Relaxed crystal structures

Ca6Y2O9 (P-31m), relaxed in r2SCAN:
{"group": "P-31m", "cell": {"a": 5.87, "c": 8.268}, "sites": [["Y", "2c", "1/3", "2/3", 0], ["Ca", "6k", 0.6748, 0, 0.3321], ["O", "6k", 0.3718, 0, 0.1661], ["O", "1b", 0, 0, 0.5], ["O", "2d", "1/3", "2/3", 0.5]]}

Ca5Pb2O8 (Immm), relaxed in r2SCAN:
{"group": "Immm", "cell": {"a": 6.949, "b": 6.813, "c": 9.722}, "sites": [["Pb", "2a", 0, 0, 0], ["Pb", "2b", 0, 0.5, 0.5], ["Ca", "2d", 0.5, 0, 0.5], ["Ca", "8k", 0.25, 0.25, 0.25], ["O", "4j", 0.5, 0, 0.2595], ["O", "4i", 0, 0, 0.2282], ["O", "8n", 0.2179, 0.2337, 0]]}

Ca3V2O8 (I4122), relaxed in r2SCAN:
{"group": "I4_122", "cell": {"a": 12.753, "c": 13.052}, "sites": [["Ca", "4b", 0, 0, 0.5], ["Ca", "8f", 0.8822, 0.25, 0.125], ["Ca", "8f", 0.3769, 0.25, 0.125], ["Ca", "16g", -0.0002, 0.7592, 0.8758], ["V", "8c", 0, 0, 0.2602], ["V", "8f", 0.1268, 0.25, 0.125], ["V", "8f", 0.6298, 0.25, 0.125], ["O", "16g", 0.958, 0.8018, 0.0396], ["O", "16g", 0.1643, 0.7172, 0.9303], ["O", "16g", 0.0661, 0.9139, 0.8146], ["O", "16g", 0.0445, 0.694, 0.7113], ["O", "16g", 0.8366, 0.7869, 0.8158], ["O", "16g", 0.9391, 0.5864, 0.9049]]}

Ca3V2O8 (R-3c), relaxed in r2SCAN:
{"group": "R-3c", "cell": {"a": 18.202, "c": 10.835}, "sites": [["Ca", "18d", 0.5, 0, 0], ["Ca", "18e", 0.1197, 0, 0.25], ["Ca", "18e", 0.6259, 0, 0.25], ["V", "36f", 0.1673, 0.2073, 0.0817], ["O", "36f", 0.107, 0.1057, 0.123], ["O", "36f", 0.1189, 0.256, 0.1553], ["O", "36f", 0.2734, 0.2484, 0.1219], ["O", "36f", 0.1775, 0.2256, 0.9237]]}

Ca3(AsO4)2 (R-3c), relaxed in r2SCAN:
{"group": "R-3c", "cell": {"a": 18.19, "c": 10.798}, "sites": [["Ca", "18d", 0.5, 0, 0], ["Ca", "18e", 0.1165, 0, 0.25], ["Ca", "18e", 0.6259, 0, 0.25], ["As", "36f", 0.1669, 0.2058, 0.0819], ["O", "36f", 0.1058, 0.1044, 0.1216], ["O", "36f", 0.1206, 0.2554, 0.1548], ["O", "36f", 0.2721, 0.2472, 0.1209], ["O", "36f", 0.179, 0.228, 0.927]]}

Ca2Ge3O8 (R-3c), relaxed in r2SCAN:
{"group": "R-3c", "cell": {"a": 17.542, "c": 10.329}, "sites": [["Ge", "18d", 0.5, 0, 0], ["Ca", "18e", 0.1133, 0, 0.25], ["Ca", "18e", 0.6253, 0, 0.25], ["Ge", "36f", 0.1678, 0.2082, 0.0889], ["O", "36f", 0.0997, 0.1009, 0.1175], ["O", "36f", 0.1234, 0.2644, 0.1827], ["O", "36f", 0.2812, 0.239, 0.1226], ["O", "36f", 0.1822, 0.2474, 0.9253]]}

Ca3Cr2O8 (R-3c), relaxed in r2SCAN:
{"group": "R-3c", "cell": {"a": 18.131, "c": 10.803}, "sites": [["Ca", "18d", 0.5, 0, 0], ["Ca", "18e", 0.1202, 0, 0.25], ["Ca", "18e", 0.6254, 0, 0.25], ["Cr", "36f", 0.167, 0.2061, 0.0811], ["O", "36f", 0.1055, 0.1054, 0.123], ["O", "36f", 0.1185, 0.2546, 0.156], ["O", "36f", 0.2728, 0.2483, 0.1212], ["O", "36f", 0.1778, 0.2262, 0.9249]]}

Ca3V2O8 (Fddd), relaxed in r2SCAN:
{"group": "Fddd", "origin": 1, "cell": {"a": 17.766, "b": 18.403, "c": 12.999}, "sites": [["Ca", "8b", 0, 0, 0.5], ["Ca", "16c", 0.125, 0.125, 0.125], ["Ca", "16d", 0.625, 0.625, 0.625], ["Ca", "32h", 0.1828, 0.9368, 0.1233], ["V", "16g", 0, 0, 0.2519], ["V", "32h", 0.0626, 0.8084, 0.1289], ["O", "32h", 0.0784, 0.8743, 0.0422], ["O", "32h", 0.2252, 0.9378, 0.9375], ["O", "32h", 0.0776, 0.989, 0.8232], ["O", "32h", 0.1354, 0.824, 0.2146], ["O", "32h", 0.1913, 0.9735, 0.3229], ["O", "32h", 0.2384, 0.8219, 0.4128]]}
